Relaxed structures from a DFT study of interstitial H in a stack of orthorhombic Hf0.5Zr0.5O2 between W(001) electrodes with 6.0 more O per nm²

They can include metastable forms and reference structures, such as a clean host or a free molecule. Learned potentials proposed many of the starting structures, and made any amorphous part.

A periodic cell (HHf30O136W78Zr30), relaxed in r2SCAN:
275
Lattice="11.3919 0 0 0.3881 11.6729 0 0.3466 0.543 26.3883" pbc="T T T"
W 9.307 4.968 0.007
W 6.725 6.892 0.038
W 11.202 7.623 -0.002
W 4.1 8.754 0.045
W 8.516 9.472 0.029
W 9.954 0.427 0.135
W 2.995 1.535 0.104
W 0.456 3.216 0.077
W 2.316 5.942 0.07
W 7.063 4.597 1.538
W 6.312 9.164 1.549
W 7.752 0.101 1.588
W 0.758 0.958 1.58
W 5.206 2.004 1.564
W 9.587 2.717 1.599
W 2.65 3.769 1.577
W 11.435 5.435 1.6
W 4.486 6.492 1.567
W 8.928 7.231 1.571
W 1.92 8.225 1.55
W 10.713 9.893 1.567
W 3.77 10.977 1.581
W 4.857 4.186 3.148
W 6.699 6.859 3.142
W 9.96 0.535 3.209
W 3.008 1.489 3.19
W 7.409 2.356 3.179
W 0.422 3.228 3.194
W 9.244 5.021 3.164
W 2.267 5.966 3.172
W 11.092 7.728 3.164
W 4.124 8.682 3.161
W 8.532 9.536 3.162
W 1.543 10.444 3.17
W 5.961 11.372 3.162
W 4.48 6.411 4.633
W 0.796 1.015 4.724
W 5.22 1.919 4.725
W 9.609 2.797 4.741
W 2.637 3.712 4.662
W 7.048 4.589 4.7
W 11.444 5.496 4.709
W 8.879 7.298 4.685
W 1.911 8.206 4.666
W 6.322 9.104 4.682
W 10.733 10.001 4.698
W 3.766 10.91 4.677
W 7.768 0.118 4.763
W 9.932 0.631 6.34
W 3.034 1.426 6.327
W 0.464 3.301 6.342
W 4.83 4.176 6.292
W 9.24 5.048 6.272
W 2.258 5.954 6.277
W 6.647 6.824 6.255
W 11.071 7.762 6.261
W 4.095 8.638 6.295
W 8.578 9.563 6.309
W 1.59 10.446 6.293
W 5.956 11.271 6.313
W 7.388 2.353 6.36
W 4.44 6.439 7.641
W 2.688 3.718 7.671
W 0.732 0.985 7.815
W 8.745 7.246 7.805
W 1.726 8.029 7.796
W 6.389 9.073 7.79
W 10.811 10.107 7.764
W 3.764 10.806 7.757
W 5.303 1.829 7.865
W 9.773 2.99 7.949
W 7.164 4.639 7.883
W 11.29 5.747 7.934
W 8.114 11.5 8.122
H 6.885 2.768 8.177
O 6.122 0.665 9.29
O 9.862 6.419 9.28
O 11.798 11.442 9.349
O 8.503 3.932 9.35
O 8.83 1.039 9.548
O 1.702 1.744 9.5
O 2.743 4.264 9.504
O 7.752 7.828 9.521
O 10.611 9.075 9.456
O 5.5 9.261 9.526
O 4.286 6.673 9.554
O 3.325 10.595 9.669
O 6.355 5.14 9.779
O 1.782 8.158 9.803
O 4.819 2.829 9.902
O 10.704 2.933 9.865
O 0.594 5.533 9.923
O 8.233 10.472 9.978
Zr 3.689 8.475 10.446
Zr 8.123 5.896 10.461
Zr 10.167 10.825 10.542
Zr 1.084 3.655 10.604
Zr 4.451 4.833 10.584
Zr 11.329 7.413 10.563
Zr 2.122 11.845 10.762
Zr 8.909 2.487 10.899
Zr 7.019 9.155 10.964
Zr 5.265 1.279 11.055
O 7.106 1.885 11.856
O 8.244 4.334 11.941
O 9.792 6.483 11.881
O 3.671 6.683 11.905
O 10.615 9.04 11.927
O 6.232 11.112 11.909
O 0.61 11.187 11.939
O 1.255 1.924 12.022
O 2.885 4.107 11.971
O 5.178 8.769 11.966
O 3.428 0.502 12.055
O 7.295 7.262 12.113
O 2.784 9.639 12.197
O 9.252 0.353 12.273
O 5.583 5.028 12.425
O 1.072 7.366 12.441
O 0.472 4.648 12.475
O 10.056 2.719 12.613
O 8.158 9.696 12.631
O 4.893 2.446 12.767
Hf 2.145 5.767 13.141
Hf 5.36 6.975 13.149
Hf 4.562 10.405 13.143
Hf 9.968 4.719 13.207
Hf 9.169 8.031 13.206
Hf 0.936 9.342 13.156
Hf 7.846 11.682 13.207
Hf 11.087 1.089 13.276
Hf 2.922 2.415 13.271
Hf 6.632 3.494 13.255
O 7.273 1.732 14.427
O 3.668 6.54 14.45
O 5.176 8.733 14.421
O 0.677 11.03 14.449
O 6.062 11.242 14.424
O 1.214 1.864 14.533
O 2.771 4.051 14.525
O 8.16 4.246 14.48
O 9.684 6.375 14.466
O 10.588 8.857 14.471
O 3.39 10.49 14.844
O 6.109 6.113 14.92
O 7.907 8.11 14.93
O 1.648 8.446 14.933
O 9.958 1.122 15.017
O 3.648 1.425 14.991
O 10.589 3.814 15.041
O 1.022 5.805 14.967
O 8.522 10.83 14.997
O 5.556 3.505 15.093
Zr 5.551 1.45 15.726
Zr 3.51 8.431 15.735
Zr 6.834 9.666 15.709
Zr 8.887 2.689 15.755
Zr 1.064 3.795 15.811
Zr 4.396 5.017 15.788
Zr 7.966 6.109 15.757
Zr 11.35 7.32 15.766
Zr 10.406 10.768 15.783
Zr 2.377 11.986 15.804
O 7.358 1.925 17.006
O 8.247 4.438 17.031
O 9.783 6.615 17.019
O 3.781 6.791 17.042
O 5.315 8.948 16.996
O 10.711 9.099 17.02
O 0.815 11.3 17.008
O 6.201 11.437 16.987
O 1.364 2.123 17.09
O 2.891 4.294 17.108
O 2.865 9.499 17.434
O 4.915 2.421 17.529
O 10.065 2.736 17.529
O 0.438 4.809 17.544
O 5.596 5.079 17.523
O 7.34 7.116 17.517
O 1.132 7.392 17.517
O 8.031 9.729 17.469
O 3.149 0.395 17.553
O 9.8 11.773 17.551
Hf 7.888 11.738 18.248
Hf 11.139 1.177 18.303
Hf 6.641 3.489 18.264
Hf 9.928 4.751 18.291
Hf 5.458 7.069 18.316
Hf 9.057 8.16 18.279
Hf 0.994 9.421 18.26
Hf 4.613 10.481 18.275
Hf 3.041 2.422 18.35
Hf 2.15 5.828 18.367
O 7.268 1.737 19.547
O 10.585 8.905 19.539
O 0.705 11.069 19.516
O 6.125 11.212 19.528
O 1.248 1.862 19.649
O 8.16 4.222 19.564
O 9.651 6.414 19.566
O 3.685 6.511 19.625
O 5.154 8.733 19.553
O 2.707 4.035 19.685
O 9.98 1.181 20.028
O 5.464 3.502 19.972
O 10.634 3.816 20.009
O 6.122 6.133 20.048
O 7.904 8.175 20.021
O 1.665 8.452 19.96
O 3.429 10.479 20.011
O 8.551 10.805 19.994
O 3.721 1.43 20.057
O 0.993 5.825 20.1
Zr 5.611 1.44 20.798
Zr 8.926 2.712 20.841
Zr 11.318 7.391 20.817
Zr 10.404 10.814 20.77
Zr 4.431 4.958 20.913
Zr 7.961 6.158 20.869
Zr 3.481 8.475 20.865
Zr 6.876 9.707 20.878
Zr 2.436 12.003 20.854
Zr 1.016 3.791 20.99
O 0.842 11.253 22.039
O 8.277 4.485 22.141
O 5.323 9.005 22.136
O 10.701 9.193 22.115
O 6.252 11.493 22.099
O 7.432 1.978 22.191
O 9.83 6.665 22.15
O 3.779 6.832 22.233
O 1.434 2.101 22.3
O 2.925 4.324 22.338
O 5.001 2.595 22.406
O 10.323 2.915 22.418
O 1.233 7.6 22.437
O 5.754 5.169 22.497
O 2.875 9.566 22.55
O 8.153 9.849 22.536
O 9.834 11.99 22.474
O 0.494 5.012 22.637
O 7.383 7.293 22.571
O 3.656 12.112 22.581
Hf 11.115 1.176 23.229
Hf 2.147 6.063 23.345
Hf 0.967 9.572 23.32
Hf 3.261 2.387 23.387
Hf 6.668 3.544 23.389
Hf 9.949 4.83 23.366
Hf 5.534 7.102 23.374
Hf 9.143 8.238 23.436
Hf 4.631 10.496 23.434
Hf 7.928 11.801 23.402
O 9.349 6.383 24.644
O 10.843 8.776 24.614
O 6.276 11.031 24.6
O 0.953 11.313 24.577
O 5.147 3.785 24.726
O 8.294 3.888 24.691
O 5.023 8.62 24.666
O 3.654 5.954 24.821
O 4.139 1.288 24.922
O 6.986 1.67 24.859
O 10.255 1.817 24.875
O 9.124 11.056 24.868
O 2.078 2.966 25.008
O 6.335 6.214 25.024
O 1.445 7.205 25.007
O 11.023 4.536 25.094
O 7.976 8.634 25.079
O 3.273 10.311 25.061
W 5.197 4.864 26.289
W 6.265 12.051 26.291
W 7.764 2.905 26.368
W 1.902 10.939 26.381

A periodic cell (HHf30O136W78Zr30), relaxed in r2SCAN:
275
Lattice="11.3919 0 0 0.3881 11.6729 0 0.3466 0.543 26.3883" pbc="T T T"
W 9.323 4.945 0.014
W 6.741 6.861 0.041
W 11.221 7.612 0.001
W 4.115 8.736 0.047
W 8.533 9.446 0.03
W 1.567 10.367 0
W 9.977 0.407 0.14
W 3.012 1.516 0.107
W 0.471 3.203 0.082
W 2.328 5.917 0.076
W 7.08 4.571 1.54
W 6.331 9.139 1.549
W 7.775 0.075 1.592
W 0.78 0.937 1.581
W 5.225 1.976 1.572
W 9.607 2.692 1.603
W 2.663 3.742 1.591
W 11.451 5.416 1.605
W 4.505 6.466 1.573
W 8.945 7.209 1.581
W 1.938 8.198 1.558
W 10.735 9.871 1.573
W 3.79 10.954 1.591
W 6.716 6.833 3.143
W 9.983 0.507 3.214
W 3.029 1.462 3.205
W 7.426 2.328 3.18
W 0.437 3.204 3.208
W 4.869 4.153 3.151
W 9.261 4.997 3.173
W 2.28 5.936 3.18
W 11.116 7.701 3.176
W 4.146 8.655 3.158
W 8.555 9.508 3.167
W 1.568 10.422 3.178
W 5.982 11.346 3.163
W 4.49 6.371 4.633
W 0.82 0.995 4.727
W 5.24 1.891 4.74
W 9.623 2.766 4.741
W 2.649 3.683 4.686
W 7.061 4.56 4.698
W 11.458 5.466 4.719
W 8.913 7.268 4.7
W 1.932 8.176 4.668
W 6.353 9.081 4.68
W 10.76 9.975 4.706
W 3.796 10.883 4.7
W 8.175 11.764 4.763
W 6.669 6.793 6.241
W 9.965 0.608 6.34
W 4.847 4.137 6.295
W 9.238 5.004 6.288
W 2.267 5.928 6.295
W 11.125 7.738 6.292
W 4.141 8.569 6.255
W 8.605 9.547 6.305
W 1.63 10.42 6.298
W 5.988 11.259 6.323
W 3.067 1.388 6.356
W 7.405 2.324 6.355
W 0.451 3.265 6.361
W 4.446 6.376 7.641
W 2.682 3.673 7.679
W 10.799 10.087 7.744
W 0.786 0.978 7.795
W 8.745 7.224 7.787
W 1.933 8.242 7.804
W 6.413 9.051 7.79
W 3.808 10.622 7.818
W 5.368 1.863 7.91
W 7.125 4.615 7.874
W 11.271 5.604 7.889
W 9.696 2.944 7.99
W 8.117 11.516 8.113
H 11.673 7.397 8.185
O 6.137 0.711 9.304
O 9.81 6.384 9.296
O 8.369 3.879 9.36
O 10.54 9.052 9.441
O 11.821 11.426 9.355
O 8.842 1.083 9.493
O 1.678 1.798 9.495
O 2.746 4.256 9.503
O 4.121 6.706 9.518
O 7.695 7.866 9.452
O 5.446 9.265 9.497
O 6.286 5.244 9.71
O 1.747 8.295 9.842
O 3.395 10.71 9.762
O 4.868 2.854 9.853
O 10.651 2.966 9.913
O 0.589 5.536 9.932
O 8.232 10.518 9.983
Zr 8.089 5.904 10.45
Zr 11.309 7.409 10.54
Zr 3.65 8.533 10.478
Zr 10.18 10.817 10.524
Zr 1.063 3.675 10.604
Zr 4.41 4.896 10.58
Zr 2.091 11.891 10.756
Zr 8.886 2.474 10.926
Zr 6.996 9.189 10.932
Zr 5.225 1.308 11.069
O 7.072 1.897 11.866
O 8.233 4.349 11.93
O 9.776 6.505 11.874
O 3.678 6.7 11.905
O 10.608 9.051 11.913
O 6.211 11.144 11.894
O 0.596 11.199 11.949
O 1.228 1.95 12.025
O 2.865 4.136 11.969
O 5.178 8.806 11.972
O 3.4 0.539 12.1
O 7.284 7.291 12.073
O 9.232 0.389 12.231
O 2.78 9.647 12.247
O 5.593 5.059 12.395
O 1.062 7.374 12.422
O 0.456 4.66 12.492
O 8.141 9.715 12.606
O 4.864 2.498 12.743
O 10.022 2.731 12.655
Hf 2.128 5.786 13.146
Hf 5.358 7.002 13.147
Hf 9.954 4.738 13.206
Hf 9.153 8.051 13.192
Hf 0.919 9.353 13.152
Hf 4.548 10.432 13.155
Hf 7.834 11.697 13.193
Hf 11.071 1.101 13.281
Hf 2.898 2.434 13.276
Hf 6.614 3.52 13.255
O 7.26 1.748 14.423
O 3.662 6.557 14.446
O 5.166 8.75 14.425
O 6.059 11.259 14.419
O 1.198 1.88 14.536
O 2.758 4.07 14.53
O 8.145 4.265 14.477
O 9.672 6.395 14.461
O 10.574 8.87 14.462
O 0.667 11.042 14.453
O 6.102 6.122 14.908
O 7.886 8.121 14.91
O 1.636 8.458 14.93
O 3.391 10.505 14.871
O 9.943 1.13 15.018
O 3.64 1.444 14.986
O 1.013 5.821 14.97
O 8.517 10.838 14.979
O 5.54 3.518 15.084
O 10.574 3.839 15.054
Zr 5.543 1.462 15.728
Zr 8.877 2.705 15.749
Zr 3.499 8.444 15.736
Zr 6.826 9.678 15.706
Zr 1.979 0.329 15.808
Zr 1.05 3.81 15.817
Zr 4.383 5.032 15.788
Zr 7.958 6.122 15.753
Zr 11.337 7.335 15.764
Zr 10.394 10.777 15.785
O 7.351 1.936 17.004
O 8.239 4.449 17.029
O 9.775 6.625 17.017
O 3.776 6.802 17.042
O 5.311 8.958 16.998
O 10.706 9.107 17.019
O 0.809 11.309 17.012
O 6.197 11.446 16.985
O 1.358 2.135 17.093
O 2.884 4.306 17.111
O 2.859 9.502 17.443
O 4.909 2.432 17.526
O 10.057 2.742 17.528
O 5.592 5.088 17.518
O 7.333 7.129 17.51
O 1.125 7.398 17.515
O 8.032 9.736 17.458
O 3.143 0.403 17.553
O 0.432 4.818 17.551
O 9.793 11.78 17.551
Hf 7.883 11.744 18.248
Hf 11.131 1.184 18.306
Hf 6.635 3.498 18.265
Hf 9.92 4.755 18.291
Hf 5.454 7.076 18.316
Hf 9.052 8.166 18.281
Hf 0.989 9.426 18.264
Hf 4.606 10.487 18.276
Hf 3.035 2.429 18.353
Hf 2.143 5.838 18.371
O 7.264 1.741 19.546
O 10.582 8.906 19.542
O 0.699 11.072 19.52
O 6.122 11.214 19.526
O 8.156 4.225 19.564
O 9.647 6.417 19.566
O 3.683 6.515 19.625
O 5.151 8.737 19.555
O 1.244 1.865 19.652
O 2.703 4.038 19.688
O 9.974 1.181 20.031
O 5.459 3.503 19.972
O 10.63 3.817 20.008
O 6.121 6.134 20.046
O 7.898 8.175 20.02
O 1.662 8.452 19.962
O 3.426 10.48 20.014
O 8.549 10.805 19.989
O 3.719 1.432 20.056
O 0.99 5.826 20.105
Zr 5.609 1.438 20.799
Zr 8.923 2.714 20.843
Zr 11.316 7.392 20.822
Zr 10.399 10.813 20.775
Zr 4.427 4.96 20.912
Zr 7.958 6.156 20.871
Zr 3.479 8.475 20.869
Zr 6.871 9.708 20.878
Zr 2.433 12.005 20.856
Zr 1.012 3.79 20.994
O 0.843 11.252 22.044
O 8.28 4.482 22.142
O 5.323 9.002 22.138
O 10.703 9.191 22.119
O 6.256 11.49 22.098
O 7.434 1.974 22.192
O 9.831 6.661 22.154
O 3.781 6.828 22.235
O 1.436 2.098 22.303
O 2.927 4.32 22.338
O 5.003 2.587 22.408
O 10.326 2.91 22.419
O 1.234 7.596 22.442
O 5.756 5.16 22.494
O 8.156 9.84 22.53
O 9.836 11.983 22.48
O 0.496 5.008 22.642
O 7.385 7.285 22.576
O 2.875 9.562 22.554
O 3.658 12.106 22.578
Hf 11.116 1.172 23.236
Hf 2.15 6.057 23.348
Hf 0.969 9.57 23.327
Hf 3.263 2.381 23.39
Hf 6.669 3.538 23.39
Hf 9.952 4.822 23.371
Hf 5.537 7.091 23.379
Hf 9.146 8.232 23.439
Hf 4.631 10.493 23.438
Hf 7.93 11.79 23.404
O 10.849 8.761 24.618
O 6.281 11.014 24.599
O 0.956 11.308 24.585
O 5.143 3.764 24.726
O 8.298 3.868 24.688
O 9.358 6.368 24.653
O 5.029 8.605 24.668
O 3.659 5.937 24.822
O 4.135 1.266 24.92
O 6.992 1.649 24.865
O 10.241 1.796 24.88
O 9.121 11.024 24.863
O 2.087 2.954 25.013
O 6.342 6.19 25.024
O 1.456 7.19 25.015
O 11.032 4.516 25.096
O 7.981 8.612 25.083
O 3.281 10.294 25.064
W 5.208 4.839 26.292
W 6.286 12.025 26.296
W 7.781 2.885 26.368

A periodic cell (HHf30O136W78Zr30), relaxed in r2SCAN:
275
Lattice="11.3919 0 0 0.3881 11.6729 0 0.3466 0.543 26.3883" pbc="T T T"
W 9.291 4.944 0.016
W 8.502 9.441 0.031
W 9.952 0.406 0.133
W 2.992 1.538 0.113
W 0.452 3.219 0.087
W 2.289 5.91 0.089
W 6.714 6.863 0.051
W 4.09 8.726 0.051
W 7.744 0.079 1.589
W 0.759 0.941 1.574
W 5.199 1.981 1.583
W 9.584 2.695 1.601
W 2.644 3.741 1.628
W 7.052 4.57 1.56
W 11.43 5.416 1.619
W 4.482 6.459 1.596
W 8.92 7.2 1.58
W 1.919 8.187 1.565
W 6.301 9.137 1.55
W 10.703 9.869 1.567
W 3.76 10.949 1.576
W 9.949 0.511 3.205
W 2.997 1.479 3.209
W 7.396 2.334 3.187
W 0.418 3.209 3.216
W 4.84 4.158 3.199
W 9.242 4.997 3.182
W 2.27 5.927 3.196
W 6.689 6.83 3.165
W 11.094 7.693 3.177
W 4.117 8.653 3.168
W 8.52 9.506 3.165
W 1.534 10.414 3.161
W 5.949 11.352 3.161
W 0.779 0.984 4.709
W 9.59 2.765 4.73
W 7.028 4.565 4.729
W 11.447 5.472 4.741
W 4.472 6.388 4.688
W 8.896 7.264 4.701
W 1.903 8.159 4.671
W 6.32 9.079 4.675
W 10.717 9.959 4.685
W 3.758 10.877 4.666
W 5.219 1.904 4.752
W 2.635 3.698 4.776
W 8.136 11.751 4.754
W 9.921 0.592 6.327
W 3.035 1.397 6.315
W 9.234 5.006 6.294
W 2.254 5.959 6.282
W 6.68 6.809 6.271
W 11.098 7.73 6.305
W 4.112 8.655 6.292
W 8.553 9.534 6.31
W 1.562 10.408 6.267
W 5.932 11.261 6.328
W 7.385 2.32 6.351
W 0.397 3.256 6.364
W 4.812 4.144 6.404
W 4.524 6.48 7.678
W 10.738 10.039 7.725
W 0.739 0.835 7.799
W 8.808 7.189 7.829
W 1.879 8.21 7.783
W 6.331 9.052 7.758
W 3.595 10.829 7.804
W 5.379 1.771 7.913
W 2.44 3.273 7.9
W 7.178 4.579 7.882
W 11.392 5.577 7.944
W 9.655 2.878 7.958
H 1.757 6.29 8.051
W 8.185 11.608 8.101
O 3.836 4.678 8.427
O 9.934 6.295 9.309
O 6.248 0.822 9.359
O 1.804 2.097 9.433
O 8.363 3.821 9.378
O 10.577 9.071 9.442
O 11.78 11.559 9.427
O 8.88 1.044 9.534
O 5.564 9.314 9.507
O 4.314 6.842 9.601
O 7.843 7.769 9.586
O 6.334 5.178 9.717
O 1.788 8.267 9.817
O 3.448 10.659 9.823
O 4.643 2.798 9.876
O 10.633 2.962 9.866
O 8.226 10.488 9.93
O 0.798 5.566 9.962
Zr 4.455 4.935 10.53
Zr 8.147 5.861 10.462
Zr 11.352 7.425 10.53
Zr 3.696 8.592 10.48
Zr 10.16 10.809 10.539
Zr 1.724 0.293 10.595
Zr 0.93 3.681 10.664
Zr 7.058 9.149 10.942
Zr 8.885 2.451 10.959
Zr 5.233 1.315 11.087
O 2.839 4.134 11.732
O 7.081 1.911 11.889
O 9.817 6.479 11.88
O 3.693 6.672 11.912
O 10.644 9.044 11.904
O 6.238 11.149 11.917
O 0.692 11.187 11.919
O 1.234 1.936 11.97
O 8.259 4.323 11.962
O 5.232 8.792 11.963
O 3.41 0.534 12.079
O 7.326 7.266 12.141
O 9.256 0.397 12.233
O 5.624 5.058 12.349
O 2.845 9.564 12.304
O 1.078 7.372 12.424
O 0.473 4.666 12.531
O 10.099 2.735 12.608
O 8.21 9.727 12.587
O 4.866 2.53 12.732
Hf 2.163 5.793 13.104
Hf 5.384 6.996 13.136
Hf 0.958 9.357 13.141
Hf 11.112 1.065 13.247
Hf 2.906 2.414 13.218
Hf 9.958 4.728 13.235
Hf 9.183 8.036 13.193
Hf 4.573 10.428 13.151
Hf 7.844 11.693 13.214
Hf 6.62 3.534 13.271
O 7.262 1.744 14.432
O 2.789 4.081 14.419
O 3.678 6.565 14.441
O 5.193 8.745 14.422
O 0.692 11.042 14.443
O 6.081 11.253 14.432
O 1.22 1.886 14.494
O 8.17 4.248 14.492
O 9.694 6.39 14.472
O 10.6 8.87 14.459
O 3.65 1.45 14.943
O 6.129 6.102 14.885
O 7.915 8.122 14.918
O 1.652 8.466 14.942
O 3.421 10.509 14.879
O 9.959 1.126 14.984
O 1.051 5.824 14.968
O 8.534 10.829 14.984
O 5.547 3.516 15.087
O 10.592 3.827 15.061
Zr 5.544 1.459 15.732
Zr 3.517 8.448 15.727
Zr 6.844 9.669 15.715
Zr 1.992 0.334 15.789
Zr 8.896 2.682 15.763
Zr 1.083 3.817 15.775
Zr 4.399 5.043 15.773
Zr 7.976 6.122 15.762
Zr 11.363 7.335 15.762
Zr 10.417 10.773 15.776
O 7.356 1.938 17.008
O 8.255 4.449 17.035
O 9.791 6.626 17.02
O 3.788 6.8 17.037
O 5.323 8.956 17
O 10.72 9.109 17.018
O 0.825 11.31 17.001
O 6.211 11.446 16.989
O 1.366 2.136 17.066
O 2.894 4.299 17.063
O 2.874 9.496 17.446
O 3.161 0.406 17.528
O 4.915 2.433 17.525
O 10.061 2.736 17.537
O 0.448 4.807 17.528
O 5.604 5.09 17.506
O 7.341 7.13 17.506
O 1.134 7.395 17.522
O 8.042 9.736 17.468
O 9.802 11.786 17.533
Hf 11.143 1.18 18.301
Hf 3.039 2.425 18.34
Hf 6.645 3.502 18.266
Hf 9.94 4.754 18.288
Hf 5.46 7.078 18.317
Hf 9.065 8.166 18.283
Hf 1.003 9.425 18.262
Hf 4.614 10.488 18.273
Hf 7.894 11.745 18.251
Hf 2.153 5.828 18.356
O 7.268 1.742 19.549
O 10.59 8.905 19.541
O 0.703 11.073 19.512
O 6.129 11.214 19.528
O 1.254 1.864 19.64
O 8.165 4.225 19.567
O 9.655 6.415 19.565
O 3.688 6.514 19.621
O 5.157 8.738 19.556
O 2.708 4.04 19.663
O 9.98 1.182 20.024
O 3.724 1.432 20.044
O 5.464 3.507 19.97
O 10.639 3.818 20.008
O 6.127 6.132 20.043
O 7.905 8.175 20.02
O 1.667 8.457 19.967
O 3.43 10.485 20.006
O 8.556 10.805 19.991
O 0.997 5.828 20.091
Zr 5.611 1.44 20.8
Zr 8.927 2.713 20.846
Zr 11.324 7.392 20.823
Zr 10.407 10.814 20.773
Zr 4.434 4.962 20.911
Zr 7.967 6.155 20.868
Zr 3.484 8.477 20.869
Zr 6.876 9.709 20.88
Zr 2.439 12.006 20.857
Zr 1.021 3.794 20.989
O 0.843 11.258 22.038
O 8.276 4.486 22.147
O 5.323 9.009 22.139
O 10.704 9.195 22.117
O 6.258 11.494 22.098
O 7.432 1.981 22.196
O 9.831 6.666 22.154
O 3.782 6.834 22.242
O 1.437 2.104 22.301
O 2.924 4.326 22.326
O 4.998 2.592 22.407
O 10.322 2.915 22.42
O 1.236 7.598 22.445
O 5.75 5.164 22.498
O 2.871 9.572 22.541
O 8.152 9.843 22.537
O 9.831 11.987 22.476
O 0.494 5.013 22.636
O 7.383 7.287 22.571
O 3.661 12.113 22.578
Hf 11.111 1.175 23.233
Hf 0.968 9.577 23.328
Hf 3.262 2.388 23.394
Hf 6.663 3.542 23.399
Hf 9.949 4.828 23.371
Hf 2.147 6.058 23.352
Hf 5.541 7.096 23.379
Hf 9.139 8.233 23.44
Hf 4.624 10.492 23.443
Hf 7.926 11.797 23.407
O 10.838 8.765 24.61
O 6.27 11.023 24.6
O 0.938 11.316 24.574
O 5.127 3.768 24.73
O 8.286 3.88 24.702
O 9.348 6.372 24.652
O 5.018 8.606 24.669
O 3.633 5.922 24.845
O 4.111 1.268 24.929
O 6.976 1.661 24.864
O 10.23 1.8 24.875
O 9.11 11.031 24.872
O 2.084 2.978 25.017
O 6.319 6.19 25.034
O 1.442 7.189 25.018
O 11.019 4.52 25.098
O 7.963 8.608 25.084
O 3.251 10.278 25.057
W 5.176 4.839 26.306
W 6.259 12.031 26.299
W 7.752 2.892 26.38
W 11.55 8.173 26.38
W 1.88 10.881 26.381
